Relaxed structures from a DFT study of Mo(HN(CH3)2)(N(CH3)2)N adsorbed on Mo/N-terminated β-Mo2N(001)

They can include metastable forms and reference structures, such as a clean host or a free molecule. Learned potentials proposed many of the starting structures, and made any amorphous part.

A slab (C4H13Mo73N39), relaxed in rev-vdW-DF2 with the first 72 atoms held:
129
Lattice="12.0037 0 0 -3.0009 9.0027 0 0 0 30" pbc="T T F"
Mo 1.511 1.5 6
Mo 7.512 1.5 6
Mo -1.49 4.501 6
Mo 4.511 4.501 6
Mo 1.51 7.502 6
Mo 7.512 7.502 6
N 0.01 0 6.094
N 6.012 0 6.094
N 3.011 3.001 6.094
N 9.013 3.001 6.094
N 0.01 6.002 6.094
N 6.012 6.002 6.094
Mo 4.511 1.5 6.189
Mo 10.513 1.5 6.189
Mo 1.511 4.501 6.189
Mo 7.512 4.501 6.189
Mo -1.49 7.502 6.189
Mo 4.511 7.502 6.189
Mo 3.011 0 7.997
Mo 9.013 0 7.997
Mo 0.01 3.001 7.997
Mo 6.012 3.001 7.997
Mo 3.011 6.002 7.997
Mo 9.013 6.002 7.997
N 1.511 1.5 8.091
N 7.512 1.5 8.091
N -1.49 4.501 8.091
N 4.511 4.501 8.091
N 1.51 7.502 8.091
N 7.512 7.502 8.091
Mo 0.01 0 8.185
Mo 6.012 0 8.185
Mo 3.011 3.001 8.185
Mo 9.013 3.001 8.185
Mo 0.01 6.002 8.185
Mo 6.012 6.002 8.185
Mo 4.511 1.5 9.993
Mo 10.513 1.5 9.993
Mo 1.511 4.501 9.993
Mo 7.512 4.501 9.993
Mo -1.49 7.502 9.993
Mo 4.511 7.502 9.993
N 3.011 0 10.088
N 9.013 0 10.088
N 0.01 3.001 10.088
N 6.012 3.001 10.088
N 3.011 6.002 10.088
N 9.013 6.002 10.088
Mo 1.511 1.5 10.182
Mo 7.512 1.5 10.182
Mo -1.49 4.501 10.182
Mo 4.511 4.501 10.182
Mo 1.51 7.502 10.182
Mo 7.512 7.502 10.182
Mo 0.01 0 11.99
Mo 6.012 0 11.99
Mo 3.011 3.001 11.99
Mo 9.013 3.001 11.99
Mo 0.01 6.002 11.99
Mo 6.012 6.002 11.99
N 4.511 1.5 12.084
N 10.513 1.5 12.084
N 1.511 4.501 12.084
N 7.512 4.501 12.084
N -1.49 7.502 12.084
N 4.511 7.502 12.084
Mo 3.011 0 12.178
Mo 9.013 0 12.178
Mo 0.01 3.001 12.178
Mo 6.012 3.001 12.178
Mo 3.011 6.002 12.178
Mo 9.013 6.002 12.178
N 3.007 3.021 14.047
N 9.035 2.979 14.042
N 6.031 6.008 14.032
N 6.005 0.007 14.063
Mo 7.527 1.48 14.1
Mo 4.517 4.537 14.133
N 0.007 6.002 14.06
N -2.985 8.996 14.067
Mo 1.499 1.517 14.156
Mo 1.447 4.437 14.223
Mo -1.49 4.492 14.159
Mo 7.53 4.467 14.237
Mo 4.547 7.509 14.236
Mo 7.472 7.512 14.185
Mo 1.498 7.561 14.156
Mo 4.51 1.5 14.251
Mo 10.553 1.519 14.256
Mo -1.47 7.511 14.262
Mo 2.985 0.005 16
Mo 3.008 2.945 16.038
Mo 0.002 2.998 15.99
Mo 5.995 3.019 15.953
Mo 9.065 3.044 16.035
Mo 2.963 6.003 16.013
Mo 9.055 6.01 15.971
Mo 0.033 0.005 16.063
Mo 6.168 5.946 16.139
Mo 0.02 5.992 16.054
Mo 3.082 8.891 16.131
Mo 5.869 8.956 16.11
N 7.498 1.626 16.168
N 4.473 4.474 16.25
N 1.416 7.544 16.316
N 7.582 7.526 16.309
N 1.487 1.517 16.35
N -1.462 4.513 16.354
N 4.46 8.577 17.688
Mo 4.392 6.779 17.853
H 5.522 3.67 18.313
N 6.204 5.695 18.33
H 7.251 3.899 18.752
C 6.235 4.33 18.849
H 7.127 7.551 18.792
H 8.177 6.122 19.013
H 1.992 4.772 19.07
C 7.14 6.504 19.12
H 3.525 3.947 19.429
H 1.784 7.213 19.494
C 2.83 4.721 19.777
N 3.508 6.041 19.796
H 5.96 4.291 19.926
H 6.881 6.46 20.199
C 2.57 7.097 20.254
H 3.106 8.049 20.349
H 4.278 5.986 20.474
H 2.459 4.457 20.783
H 2.108 6.824 21.219

A slab (C4H13Mo73N39), relaxed in rev-vdW-DF2 with the first 72 atoms held:
129
Lattice="12.0037 0 0 -3.0009 9.0027 0 0 0 30" pbc="T T F"
Mo 1.511 1.5 6
Mo 7.512 1.5 6
Mo -1.49 4.501 6
Mo 4.511 4.501 6
Mo 1.51 7.502 6
Mo 7.512 7.502 6
N 0.01 0 6.094
N 6.012 0 6.094
N 3.011 3.001 6.094
N 9.013 3.001 6.094
N 0.01 6.002 6.094
N 6.012 6.002 6.094
Mo 4.511 1.5 6.189
Mo 10.513 1.5 6.189
Mo 1.511 4.501 6.189
Mo 7.512 4.501 6.189
Mo -1.49 7.502 6.189
Mo 4.511 7.502 6.189
Mo 3.011 0 7.997
Mo 9.013 0 7.997
Mo 0.01 3.001 7.997
Mo 6.012 3.001 7.997
Mo 3.011 6.002 7.997
Mo 9.013 6.002 7.997
N 1.511 1.5 8.091
N 7.512 1.5 8.091
N -1.49 4.501 8.091
N 4.511 4.501 8.091
N 1.51 7.502 8.091
N 7.512 7.502 8.091
Mo 0.01 0 8.185
Mo 6.012 0 8.185
Mo 3.011 3.001 8.185
Mo 9.013 3.001 8.185
Mo 0.01 6.002 8.185
Mo 6.012 6.002 8.185
Mo 4.511 1.5 9.993
Mo 10.513 1.5 9.993
Mo 1.511 4.501 9.993
Mo 7.512 4.501 9.993
Mo -1.49 7.502 9.993
Mo 4.511 7.502 9.993
N 3.011 0 10.088
N 9.013 0 10.088
N 0.01 3.001 10.088
N 6.012 3.001 10.088
N 3.011 6.002 10.088
N 9.013 6.002 10.088
Mo 1.511 1.5 10.182
Mo 7.512 1.5 10.182
Mo -1.49 4.501 10.182
Mo 4.511 4.501 10.182
Mo 1.51 7.502 10.182
Mo 7.512 7.502 10.182
Mo 0.01 0 11.99
Mo 6.012 0 11.99
Mo 3.011 3.001 11.99
Mo 9.013 3.001 11.99
Mo 0.01 6.002 11.99
Mo 6.012 6.002 11.99
N 4.511 1.5 12.084
N 10.513 1.5 12.084
N 1.511 4.501 12.084
N 7.512 4.501 12.084
N -1.49 7.502 12.084
N 4.511 7.502 12.084
Mo 3.011 0 12.178
Mo 9.013 0 12.178
Mo 0.01 3.001 12.178
Mo 6.012 3.001 12.178
Mo 3.011 6.002 12.178
Mo 9.013 6.002 12.178
N 0.019 6.019 14.033
N 6.008 6.004 14.049
N 11.996 0.015 14.057
N 3.017 2.991 14.059
N 9.02 3.013 14.05
Mo -1.471 4.528 14.136
Mo 4.5 4.504 14.094
N 3.02 8.994 14.064
Mo 10.439 1.446 14.224
Mo 1.548 1.509 14.157
Mo 7.533 1.481 14.156
Mo 1.522 4.538 14.234
Mo -1.518 7.532 14.238
Mo 1.531 7.453 14.179
Mo 7.503 7.496 14.167
Mo 4.5 1.492 14.255
Mo 7.512 4.504 14.254
Mo 4.534 7.524 14.258
Mo 3.016 0.025 15.989
Mo 11.996 0.006 16.044
Mo 0.004 2.981 16.03
Mo 6.044 2.971 15.966
Mo 8.952 2.99 16.045
Mo 6.055 6.046 16.048
Mo 8.999 5.995 15.97
Mo 6.013 8.995 15.988
Mo 5.997 0.035 16.058
Mo 2.91 3.082 16.13
Mo 2.973 5.858 16.103
Mo -0.034 6.138 16.139
N 4.655 4.466 16.158
N 10.445 4.496 16.247
N 1.526 1.428 16.319
N 1.554 7.545 16.309
N 7.528 1.462 16.353
N 7.527 7.529 16.362
N 2.607 4.451 17.686
Mo 0.812 4.377 17.882
N -0.261 6.191 18.341
H 9.725 5.496 18.368
H 1.6 7.121 18.778
H -2.057 7.231 18.772
C -1.617 6.22 18.883
H 0.173 8.172 18.996
H 10.753 2.025 19.089
C 0.555 7.136 19.113
H 1.185 1.707 19.431
H 9.996 3.569 19.541
C 10.758 2.835 19.83
N 0.097 3.466 19.824
H -1.632 5.968 19.967
C 1.132 2.475 20.216
H 0.52 6.89 20.195
H 2.109 2.971 20.287
H 0.093 4.215 20.528
H 10.519 2.433 20.831
H 0.879 1.999 21.18

A slab (C4H13Mo73N39), relaxed in rev-vdW-DF2 with the first 72 atoms held:
129
Lattice="12.0037 0 0 -3.0009 9.0027 0 0 0 30" pbc="T T F"
Mo 1.511 1.5 6
Mo 7.512 1.5 6
Mo -1.49 4.501 6
Mo 4.511 4.501 6
Mo 1.51 7.502 6
Mo 7.512 7.502 6
N 0.01 0 6.094
N 6.012 0 6.094
N 3.011 3.001 6.094
N 9.013 3.001 6.094
N 0.01 6.002 6.094
N 6.012 6.002 6.094
Mo 4.511 1.5 6.189
Mo 10.513 1.5 6.189
Mo 1.511 4.501 6.189
Mo 7.512 4.501 6.189
Mo -1.49 7.502 6.189
Mo 4.511 7.502 6.189
Mo 3.011 0 7.997
Mo 9.013 0 7.997
Mo 0.01 3.001 7.997
Mo 6.012 3.001 7.997
Mo 3.011 6.002 7.997
Mo 9.013 6.002 7.997
N 1.511 1.5 8.091
N 7.512 1.5 8.091
N -1.49 4.501 8.091
N 4.511 4.501 8.091
N 1.51 7.502 8.091
N 7.512 7.502 8.091
Mo 0.01 0 8.185
Mo 6.012 0 8.185
Mo 3.011 3.001 8.185
Mo 9.013 3.001 8.185
Mo 0.01 6.002 8.185
Mo 6.012 6.002 8.185
Mo 4.511 1.5 9.993
Mo 10.513 1.5 9.993
Mo 1.511 4.501 9.993
Mo 7.512 4.501 9.993
Mo -1.49 7.502 9.993
Mo 4.511 7.502 9.993
N 3.011 0 10.088
N 9.013 0 10.088
N 0.01 3.001 10.088
N 6.012 3.001 10.088
N 3.011 6.002 10.088
N 9.013 6.002 10.088
Mo 1.511 1.5 10.182
Mo 7.512 1.5 10.182
Mo -1.49 4.501 10.182
Mo 4.511 4.501 10.182
Mo 1.51 7.502 10.182
Mo 7.512 7.502 10.182
Mo 0.01 0 11.99
Mo 6.012 0 11.99
Mo 3.011 3.001 11.99
Mo 9.013 3.001 11.99
Mo 0.01 6.002 11.99
Mo 6.012 6.002 11.99
N 4.511 1.5 12.084
N 10.513 1.5 12.084
N 1.511 4.501 12.084
N 7.512 4.501 12.084
N -1.49 7.502 12.084
N 4.511 7.502 12.084
Mo 3.011 0 12.178
Mo 9.013 0 12.178
Mo 0.01 3.001 12.178
Mo 6.012 3.001 12.178
Mo 3.011 6.002 12.178
Mo 9.013 6.002 12.178
N 3.007 3.02 14.047
N 9.035 2.979 14.042
N 6.031 6.008 14.033
N 6.005 0.007 14.063
Mo 7.527 1.48 14.1
Mo 4.517 4.537 14.133
N 0.008 6.002 14.06
N -2.985 8.996 14.067
Mo 1.499 1.516 14.156
Mo 1.447 4.437 14.223
Mo -1.49 4.492 14.159
Mo 7.53 4.467 14.237
Mo 4.548 7.509 14.236
Mo 7.472 7.512 14.185
Mo 1.499 7.561 14.157
Mo 4.51 1.5 14.251
Mo 10.553 1.519 14.256
Mo -1.47 7.512 14.262
Mo 2.985 0.005 16.001
Mo 3.009 2.946 16.038
Mo 0.002 2.998 15.99
Mo 5.996 3.019 15.954
Mo 9.065 3.044 16.035
Mo 2.963 6.002 16.012
Mo 9.055 6.01 15.971
Mo 0.034 0.005 16.063
Mo 6.169 5.947 16.139
Mo 0.021 5.992 16.054
Mo 3.081 8.891 16.131
Mo 5.869 8.956 16.111
N 7.499 1.627 16.168
N 4.474 4.474 16.25
N 1.417 7.544 16.316
N 7.583 7.526 16.309
N 1.487 1.517 16.35
N -1.461 4.514 16.354
N 4.46 8.577 17.688
Mo 4.392 6.779 17.853
H 5.529 3.673 18.316
N 6.206 5.698 18.331
H 7.258 3.905 18.75
C 6.241 4.334 18.85
H 7.123 7.558 18.794
H 8.178 6.133 19.014
H 2.017 4.739 19.067
C 7.139 6.511 19.121
H 3.561 3.949 19.462
H 1.754 7.178 19.456
C 2.847 4.715 19.787
N 3.499 6.048 19.794
H 5.97 4.295 19.928
H 6.881 6.466 20.199
C 2.534 7.091 20.225
H 3.05 8.056 20.309
H 4.261 6.017 20.483
H 2.466 4.46 20.793
H 2.07 6.826 21.191

A slab (C4H13Mo73N39), relaxed in rev-vdW-DF2 with the first 72 atoms held:
129
Lattice="12.0037 0 0 -3.0009 9.0027 0 0 0 30" pbc="T T F"
Mo 1.511 1.5 6
Mo 7.512 1.5 6
Mo -1.49 4.501 6
Mo 4.511 4.501 6
Mo 1.51 7.502 6
Mo 7.512 7.502 6
N 0.01 0 6.094
N 6.012 0 6.094
N 3.011 3.001 6.094
N 9.013 3.001 6.094
N 0.01 6.002 6.094
N 6.012 6.002 6.094
Mo 4.511 1.5 6.189
Mo 10.513 1.5 6.189
Mo 1.511 4.501 6.189
Mo 7.512 4.501 6.189
Mo -1.49 7.502 6.189
Mo 4.511 7.502 6.189
Mo 3.011 0 7.997
Mo 9.013 0 7.997
Mo 0.01 3.001 7.997
Mo 6.012 3.001 7.997
Mo 3.011 6.002 7.997
Mo 9.013 6.002 7.997
N 1.511 1.5 8.091
N 7.512 1.5 8.091
N -1.49 4.501 8.091
N 4.511 4.501 8.091
N 1.51 7.502 8.091
N 7.512 7.502 8.091
Mo 0.01 0 8.185
Mo 6.012 0 8.185
Mo 3.011 3.001 8.185
Mo 9.013 3.001 8.185
Mo 0.01 6.002 8.185
Mo 6.012 6.002 8.185
Mo 4.511 1.5 9.993
Mo 10.513 1.5 9.993
Mo 1.511 4.501 9.993
Mo 7.512 4.501 9.993
Mo -1.49 7.502 9.993
Mo 4.511 7.502 9.993
N 3.011 0 10.088
N 9.013 0 10.088
N 0.01 3.001 10.088
N 6.012 3.001 10.088
N 3.011 6.002 10.088
N 9.013 6.002 10.088
Mo 1.511 1.5 10.182
Mo 7.512 1.5 10.182
Mo -1.49 4.501 10.182
Mo 4.511 4.501 10.182
Mo 1.51 7.502 10.182
Mo 7.512 7.502 10.182
Mo 0.01 0 11.99
Mo 6.012 0 11.99
Mo 3.011 3.001 11.99
Mo 9.013 3.001 11.99
Mo 0.01 6.002 11.99
Mo 6.012 6.002 11.99
N 4.511 1.5 12.084
N 10.513 1.5 12.084
N 1.511 4.501 12.084
N 7.512 4.501 12.084
N -1.49 7.502 12.084
N 4.511 7.502 12.084
Mo 3.011 0 12.178
Mo 9.013 0 12.178
Mo 0.01 3.001 12.178
Mo 6.012 3.001 12.178
Mo 3.011 6.002 12.178
Mo 9.013 6.002 12.178
N -2.989 8.999 14.048
N 3.001 8.987 14.033
Mo 1.522 1.493 14.084
Mo 7.498 1.47 14.127
N 3.003 3.012 14.06
N 9.007 2.99 14.052
N 0.001 6.012 14.064
N 6.028 5.986 14.058
Mo 4.494 1.466 14.234
Mo 4.479 4.487 14.167
Mo 10.493 4.522 14.157
Mo 7.583 4.555 14.225
Mo 4.535 7.47 14.241
Mo 7.524 7.506 14.167
Mo 1.496 7.55 14.178
Mo 10.51 1.498 14.252
Mo 1.524 4.515 14.257
Mo -1.512 7.484 14.258
Mo 9.029 0.002 15.966
Mo -0.026 3.029 15.961
Mo 6.014 2.998 16.048
Mo 9.07 3.024 16.049
Mo 3.006 5.984 15.992
Mo 6.029 5.997 16.044
Mo 9.009 6.005 15.988
Mo 8.963 8.964 16.046
Mo 3.045 0.145 16.103
N 1.364 1.537 16.145
Mo 3.107 2.929 16.13
Mo 0.022 5.973 16.057
Mo 3.052 8.904 16.14
N 7.594 1.505 16.231
N 4.501 4.574 16.325
N 1.474 7.468 16.302
N -1.503 4.543 16.355
N 7.5 7.473 16.362
N 3.376 1.568 17.694
Mo 5.163 1.625 17.913
N 3.291 8.841 18.348
H 8.203 0.778 18.446
H 5.214 8.005 18.693
H 3.042 6.775 18.8
H 1.529 7.728 18.757
C 4.646 8.938 18.892
C 2.587 7.761 19.046
H 6.101 4.503 19.06
H 4.482 4.137 19.709
H 6.902 2.461 19.87
N 5.879 2.556 19.852
C 5.561 4.006 19.877
H 7.634 0.078 19.994
H 2.657 7.885 20.145
H 5.837 4.452 20.849
H 4.219 1.902 20.971
C 5.315 1.875 21.039
H 5.639 0.829 21.055
H 5.63 2.371 21.973
